Relaxed structures: I4/mcm RbN3(112) on F-43m GaAs(100)

2 cells of RbN3(112) on 6 of GaAs(100), with [11-1] along [001]; the film is strained by −1.8% and −4.2% in the plane and +3.0% along its normal. The learned potential PET-MAD placed the film on the substrate, for up to three pairs of terminations. DFT then relaxed up to 6 Å on each side of the interface, with the rest of the substrate held and the rest of the film rigid, and the same atoms of each slab alone.

The interface (48 As, 48 Ga, 84 N and 28 Rb atoms), relaxed in r2SCAN+rVV10:
208
Lattice="3.9949 3.9949 0 -11.9848 11.9848 0 0 0 56" pbc="T T F"
Ga 0.001 -0.001 7.286
Ga -3.994 3.994 7.286
Ga -7.989 7.989 7.286
As -0.006 2.286 7.381
As -0.003 5.702 7.381
As -4.001 6.281 7.381
As -3.998 9.697 7.381
As -7.996 10.276 7.381
As -7.993 13.692 7.381
Ga 1.994 1.995 8.888
Ga -2.001 5.99 8.888
Ga 1.993 5.991 8.887
Ga -5.996 9.985 8.888
Ga -2.002 9.986 8.887
Ga -5.997 13.981 8.887
As -2 3.992 10.336
As 1.999 3.991 10.335
As -5.995 7.987 10.336
As -1.996 7.986 10.335
As -9.99 11.982 10.336
As -5.991 11.981 10.335
Ga 0 0 11.743
Ga -3.995 3.995 11.743
Ga 0 3.995 11.743
Ga -7.99 7.99 11.743
Ga -3.995 7.99 11.743
Ga -7.99 11.985 11.743
As 0 1.998 13.156
As -3.995 5.992 13.156
As 0 5.992 13.156
As -7.99 9.987 13.156
As -3.995 9.987 13.156
As -7.99 13.982 13.156
Ga -1.997 1.998 14.568
Ga 1.997 1.997 14.568
Ga -5.992 5.992 14.568
Ga -1.997 5.992 14.568
Ga -9.987 9.987 14.568
Ga -5.992 9.987 14.568
As -1.997 3.995 15.981
As 1.997 3.995 15.981
As -5.992 7.99 15.981
As -1.997 7.99 15.981
As -9.987 11.985 15.981
As -5.992 11.985 15.981
Ga 0 0 17.393
Ga -3.995 3.995 17.393
Ga 0 3.995 17.393
Ga -7.99 7.99 17.393
Ga -3.995 7.99 17.393
Ga -7.99 11.985 17.393
As 0 1.998 18.806
As -3.995 5.992 18.806
As 0 5.992 18.806
As -7.99 9.987 18.806
As -3.995 9.987 18.806
As -7.99 13.982 18.806
Ga -1.997 1.998 20.218
Ga 1.998 1.998 20.218
Ga -5.992 5.992 20.218
Ga -1.997 5.992 20.218
Ga -9.987 9.987 20.218
Ga -5.992 9.987 20.218
As -1.997 3.995 21.63
As 1.997 3.995 21.63
As -5.992 7.99 21.63
As -1.997 7.99 21.63
As -9.987 11.985 21.63
As -5.992 11.985 21.63
Ga 0.002 3.995 23.032
Ga -7.995 8.002 23.043
Ga -3.99 7.997 23.032
Ga 0 7.974 23.045
Ga -7.994 11.979 23.046
Ga 0 0.016 23.055
As -3.977 5.997 24.425
As -4.018 9.995 24.447
As -8.02 13.982 24.445
As -0.004 2.027 24.462
As 0.028 5.97 24.455
As -7.998 9.985 24.474
Ga -5.99 6 25.809
Ga -1.98 2.015 25.912
Ga 1.984 2.044 25.894
Ga -1.982 5.944 25.852
Ga -5.995 9.967 25.907
Ga -6.038 13.969 25.861
As -1.674 8 27.218
As -10.308 12.009 27.297
As -2.261 3.984 27.408
As 2.261 4.027 27.404
As -6.197 7.943 27.387
As -5.804 12.001 27.386
Ga -3.902 7.895 27.811
Ga -8.077 11.718 27.843
Ga 0.001 4.24 28.01
N -0.389 5.784 29.494
N -8.148 10.68 29.741
N -3.702 7.676 30.022
Rb -4.681 4.777 30.309
Rb -7.136 14.706 30.315
Rb -1.739 1.855 30.435
N -1.09 5.47 30.394
Rb -4.089 11.705 30.362
N 0.711 3.25 30.452
N -4.594 8.286 30.532
N 1.43 2.324 30.608
N -7.552 11.239 30.602
N -9.84 13.393 30.767
N -5.468 8.895 30.987
N -1.781 5.167 31.287
N -6.964 11.806 31.434
N -2.732 9.959 32.433
N 3.173 3.993 32.571
N -6.223 6.563 33.31
Rb -2.877 7.059 33.34
N -0.252 0.602 33.403
N -2.459 2.693 33.413
N -3.321 3.495 33.417
Rb 0.25 4.037 33.355
N -4.185 4.299 33.414
N -8.337 8.822 33.352
N -9.197 9.621 33.358
N -10.06 10.423 33.363
Rb -5.631 10.144 33.514
Rb -8.749 13.108 33.491
N 0.318 1.207 34.236
N -5.714 7.16 34.189
N -1.45 5.246 35.503
N -7.442 11.238 35.503
N 1.517 3.965 36.199
N -4.475 9.957 36.199
N 2.059 2.934 36.323
Rb -4.494 5.355 36.266
N -0.942 5.924 36.325
N -3.934 8.926 36.323
Rb -10.486 11.347 36.266
N -6.935 11.916 36.325
Rb -1.378 2.501 36.389
N -3.393 7.895 36.445
Rb -7.37 8.493 36.389
N -9.385 13.888 36.445
N -0.432 6.6 37.148
N -6.424 12.593 37.148
N -0.087 0.616 38.417
N -6.079 6.609 38.417
N -3.112 5.327 39.112
N -9.105 11.32 39.112
N 0.421 1.294 39.239
N -2.571 4.297 39.237
Rb 0.864 4.72 39.18
N -5.572 7.287 39.239
N -8.564 10.289 39.237
Rb -5.128 10.712 39.18
Rb -2.012 7.859 39.303
Rb -8.005 13.851 39.303
N -2.03 3.265 39.359
N -8.023 9.258 39.359
N 0.931 1.97 40.062
N -5.061 7.963 40.062
N -0.722 5.974 41.331
N -6.714 11.966 41.331
N 2.245 4.693 42.026
N -3.747 10.685 42.026
Rb -3.766 6.082 42.094
Rb -9.758 12.075 42.094
Rb -0.65 3.229 42.216
N 2.786 3.662 42.151
N -0.214 6.652 42.153
Rb -6.642 9.221 42.216
N -3.206 9.654 42.151
N -6.207 12.644 42.153
N -2.665 8.623 42.273
N -8.657 14.615 42.273
N 0.296 7.328 42.976
N -5.696 13.32 42.976
N 0.539 1.382 44.309
N -5.454 7.374 44.309
Rb 1.615 5.48 45.041
Rb -4.378 11.473 45.041
N -1.051 4.154 45.131
N -1.899 4.97 45.145
Rb -1.43 8.456 45.11
N -7.043 10.147 45.131
N -7.892 10.962 45.145
Rb -7.423 14.448 45.11
N 1.11 1.95 45.161
N -2.749 5.78 45.154
N -4.882 7.942 45.161
N -8.741 11.773 45.154
N 1.681 2.525 46.013
N -4.311 8.518 46.013
N -0.179 6.673 47.23
N -6.171 12.666 47.23
N 2.702 5.206 47.818
N -3.291 11.198 47.818
N 3.504 4.351 47.9
N 0.51 7.331 47.927
N -2.488 10.343 47.9
N -5.482 13.323 47.927
Rb -0.002 3.872 48.043
N -1.69 9.483 47.987
Rb -5.995 9.864 48.043
N -7.682 15.476 47.987
Rb -2.997 6.792 48.072
Rb -8.99 12.784 48.072
N -2.806 3.986 48.618
N -8.799 9.979 48.618

The strained slab of I4/mcm RbN3(112) alone (84 N and 28 Rb atoms), relaxed in r2SCAN+rVV10:
112
Lattice="3.9949 3.9949 0 -11.9848 11.9848 0 0 0 32" pbc="T T F"
N -3.298 8.361 6.59
N 1.441 3.603 6.686
N -8.52 10.376 6.768
N -0.258 6.633 6.91
N -4.364 8.444 7.076
N 1.54 2.533 7.161
Rb -1.472 2.252 7.306
Rb -4.662 5.425 7.279
Rb -4.198 11.54 7.264
Rb -7.349 14.679 7.3
N -7.815 11.076 7.385
N -0.998 5.918 7.463
N -5.435 8.515 7.572
N -10.36 13.443 7.645
N -1.744 5.195 8.033
N -7.101 11.785 8.009
N -2.926 9.926 9.419
N 3.063 3.957 9.457
Rb 0.233 4.088 10.138
N -8.499 8.703 10.133
N -9.345 9.518 10.144
N -2.477 2.748 10.177
N -3.329 3.557 10.169
N -4.185 4.366 10.164
N -6.332 6.55 10.226
Rb -2.844 7.074 10.209
Rb -5.827 10.019 10.169
N -10.194 10.336 10.157
Rb -8.866 13.002 10.236
N -0.338 0.591 10.252
N 0.258 1.225 11.044
N -5.733 7.165 11.03
N -1.51 5.211 12.298
N -7.502 11.203 12.298
N 1.457 3.93 12.993
N -4.535 9.922 12.993
N 1.998 2.899 13.118
Rb -4.554 5.32 13.061
N -1.002 5.889 13.12
N -3.994 8.891 13.118
Rb -10.546 11.312 13.061
N -6.995 11.881 13.12
Rb -1.438 2.466 13.184
N -3.453 7.86 13.24
Rb -7.43 8.458 13.184
N -9.445 13.852 13.24
N -0.492 6.565 13.943
N -6.484 12.558 13.943
N -0.147 0.581 15.212
N -6.139 6.573 15.212
N -3.172 5.292 15.907
N -9.165 11.285 15.907
N 0.361 1.259 16.034
N -2.631 4.262 16.032
Rb 0.804 4.685 15.975
N -5.632 7.252 16.034
N -8.624 10.254 16.032
Rb -5.188 10.677 15.975
Rb -2.072 7.824 16.097
Rb -8.065 13.816 16.097
N -2.09 3.23 16.154
N -8.083 9.223 16.154
N 0.871 1.935 16.857
N -5.122 7.928 16.857
N -0.782 5.939 18.125
N -6.774 11.931 18.125
N 2.185 4.658 18.821
N -3.807 10.65 18.821
N 2.726 3.627 18.946
Rb -3.826 6.048 18.889
N -0.274 6.617 18.948
N -3.266 9.619 18.946
Rb -9.818 12.04 18.889
N -6.267 12.609 18.948
Rb -0.71 3.194 19.011
Rb -6.702 9.186 19.011
N -2.725 8.588 19.067
N -8.717 14.58 19.067
N 0.236 7.293 19.77
N -5.756 13.286 19.77
N 0.479 1.347 21.104
N -5.514 7.339 21.104
Rb 1.555 5.445 21.835
Rb -4.438 11.438 21.835
N -1.111 4.12 21.926
N -1.96 4.935 21.94
N -2.809 5.745 21.948
Rb -1.49 8.421 21.905
N -7.103 10.112 21.926
N -7.952 10.927 21.94
N -8.801 11.738 21.948
Rb -7.483 14.413 21.905
N 1.05 1.915 21.956
N -4.942 7.907 21.956
N 1.621 2.49 22.808
N -4.371 8.483 22.808
N -0.239 6.638 24.024
N -6.231 12.631 24.024
N 2.641 5.171 24.613
N -3.351 11.164 24.613
N 3.444 4.316 24.695
N 0.45 7.296 24.722
N -2.548 10.308 24.695
N -5.542 13.288 24.722
Rb -0.062 3.837 24.838
N -1.75 9.448 24.782
Rb -6.055 9.829 24.838
N -7.742 15.441 24.782
Rb -3.058 6.757 24.866
Rb -9.05 12.749 24.866
N -2.866 3.951 25.413
N -8.859 9.944 25.413

The interface (48 As, 48 Ga, 84 N and 28 Rb atoms), relaxed in r2SCAN+rVV10:
208
Lattice="3.9949 3.9949 0 -11.9848 11.9848 0 0 0 57.6" pbc="T T F"
As 0.002 5.972 6.655
As -3.993 9.967 6.655
As -7.987 13.962 6.655
Ga -1.498 5.989 8.441
Ga 1.494 5.989 8.447
Ga -5.493 9.984 8.441
Ga -2.501 9.984 8.447
Ga -9.488 13.979 8.441
Ga -6.496 13.979 8.447
As -1.998 3.994 9.767
As 1.998 3.991 9.768
As -5.993 7.989 9.767
As -1.997 7.986 9.768
As -9.988 11.984 9.767
As -5.991 11.981 9.768
Ga 0 0.022 11.2
Ga -3.995 4.017 11.2
Ga -0.001 3.974 11.199
Ga -7.99 8.011 11.2
Ga -3.996 7.969 11.199
Ga -7.991 11.964 11.199
As 0 1.998 12.615
As -3.995 5.992 12.615
As 0 5.992 12.615
As -7.99 9.987 12.615
As -3.995 9.987 12.615
As -7.99 13.982 12.615
Ga -1.997 1.998 14.027
Ga 1.997 1.997 14.027
Ga -5.992 5.992 14.027
Ga -1.997 5.992 14.027
Ga -9.987 9.987 14.027
Ga -5.992 9.987 14.027
As -1.997 3.995 15.44
As 1.997 3.995 15.44
As -5.992 7.99 15.44
As -1.997 7.99 15.44
As -9.987 11.985 15.44
As -5.992 11.985 15.44
Ga 0 0 16.852
Ga -3.995 3.995 16.852
Ga 0 3.995 16.852
Ga -7.99 7.99 16.852
Ga -3.995 7.99 16.852
Ga -7.99 11.985 16.852
As 0 1.998 18.265
As -3.995 5.992 18.265
As 0 5.992 18.265
As -7.99 9.987 18.265
As -3.995 9.987 18.265
As -7.99 13.982 18.265
Ga -1.997 1.998 19.677
Ga 1.998 1.998 19.677
Ga -5.992 5.992 19.677
Ga -1.997 5.992 19.677
Ga -9.987 9.987 19.677
Ga -5.992 9.987 19.677
As -1.997 3.995 21.09
As 1.997 3.995 21.09
As -5.992 7.99 21.09
As -1.997 7.99 21.09
As -9.987 11.985 21.09
As -5.992 11.985 21.09
Ga 0 0 22.502
Ga -3.995 3.995 22.502
Ga 0 3.995 22.502
Ga -7.99 7.99 22.502
Ga -3.995 7.99 22.502
Ga -7.99 11.985 22.502
As -0.032 1.999 23.924
As -4.03 5.996 23.931
As 0.02 5.994 23.906
As -8.024 9.988 23.938
As -3.98 9.987 23.909
As -7.966 13.981 23.905
Ga -1.988 6.004 25.278
Ga -5.984 9.99 25.291
Ga -9.976 13.987 25.268
Ga 1.968 5.999 25.39
Ga -2.035 9.995 25.398
Ga -6.03 13.98 25.408
As 2.051 3.937 26.759
As -1.937 4.063 26.76
As -1.946 7.938 26.776
As -5.954 8.054 26.789
As -5.949 11.921 26.79
As -9.952 12.061 26.769
Ga 0.042 0.501 28.117
Ga 0.067 3.512 28.107
Ga -3.923 4.498 28.101
Ga -3.942 7.453 28.096
Ga -7.961 11.465 28.097
Ga -7.943 8.469 28.153
As -0.69 2.01 29.737
As -4.558 5.969 29.796
As -8.663 9.987 29.77
N -4.044 10.87 31.884
N 1.78 4.724 32.218
Rb -1.042 4.897 32.613
Rb -9.984 13.915 32.616
N -7.409 7.491 32.658
Rb -3.883 8.087 32.709
Rb -6.821 10.991 32.734
N -7.314 15.219 32.711
N -5.19 5.362 32.804
N -0.46 8.436 32.847
N -10.431 10.445 32.799
N 2.466 5.402 32.881
N 0.276 7.52 32.876
N -9.55 9.666 32.88
N -6.777 8.112 33.44
N -0.831 2.099 33.535
N -2.614 6.275 34.736
N -8.611 12.283 34.74
N 1.79 3.033 35.577
N 0.941 3.847 35.584
N 0.09 4.662 35.592
Rb -5.488 6.373 35.604
N -2.042 6.871 35.574
N -4.175 9.045 35.611
N -5.021 9.862 35.615
N -5.867 10.681 35.618
Rb -11.503 12.335 35.586
N -8.034 12.874 35.578
Rb -2.569 3.339 35.668
Rb -8.532 9.361 35.664
N -1.473 7.466 36.413
N -7.456 13.459 36.418
N -1.219 1.52 37.708
N -7.211 7.513 37.708
N -4.244 6.231 38.404
N -10.237 12.224 38.404
N -0.711 2.198 38.531
N -3.703 5.201 38.529
Rb -0.268 5.624 38.471
N -6.704 8.191 38.531
N -9.696 11.193 38.529
Rb -6.26 11.616 38.471
Rb -3.144 8.762 38.594
Rb -9.137 14.755 38.594
N -3.162 4.169 38.65
N -9.154 10.162 38.65
N -0.201 2.874 39.353
N -6.193 8.867 39.353
N -1.854 6.878 40.622
N -7.846 12.87 40.622
N 1.113 5.597 41.318
N -4.879 11.589 41.318
N 1.655 4.566 41.442
Rb -4.898 6.986 41.385
N -1.346 7.556 41.444
N -4.338 10.558 41.442
Rb -10.89 12.979 41.385
N -7.339 13.548 41.444
Rb -1.782 4.133 41.508
Rb -7.774 10.125 41.508
N 2.196 3.534 41.564
N -3.797 9.527 41.564
N -0.836 8.232 42.267
N -6.828 14.225 42.267
N -0.491 2.248 43.536
N -6.483 8.24 43.536
N -3.516 6.959 44.231
N -9.509 12.952 44.231
Rb 0.46 6.352 44.299
Rb -5.532 12.344 44.299
N 0.017 2.926 44.358
N -2.975 5.929 44.356
N -5.976 8.918 44.358
Rb -2.416 9.49 44.422
N -8.968 11.921 44.356
Rb -8.409 15.483 44.422
N -2.434 4.897 44.478
N -8.427 10.89 44.478
N 0.527 3.602 45.181
N -5.465 9.595 45.181
N -1.228 7.643 46.514
N -7.22 13.636 46.514
Rb -4.147 7.747 47.246
Rb -10.139 13.739 47.246
N 3.175 4.424 47.336
Rb -1.2 4.73 47.316
N -2.817 10.416 47.336
Rb -7.192 10.723 47.316
N 2.326 5.239 47.35
N 1.477 6.05 47.359
N -0.656 8.212 47.366
N -3.666 11.231 47.35
N -4.515 12.042 47.359
N -6.649 14.204 47.366
N -4.08 4.792 48.218
N -10.073 10.784 48.218
N 0.052 2.947 49.435
N -5.94 8.94 49.435
N -3.06 7.473 50.023
N -9.052 13.465 50.023
N 0.741 3.605 50.132
N -2.257 6.617 50.105
N -5.251 9.598 50.132
N -8.25 12.61 50.105
N -1.459 5.758 50.192
Rb -5.764 6.139 50.249
N -7.451 11.75 50.192
Rb -11.756 12.131 50.249
Rb -2.767 3.066 50.277
Rb -8.759 9.058 50.277
N 1.419 4.256 50.824
N -4.573 10.248 50.824
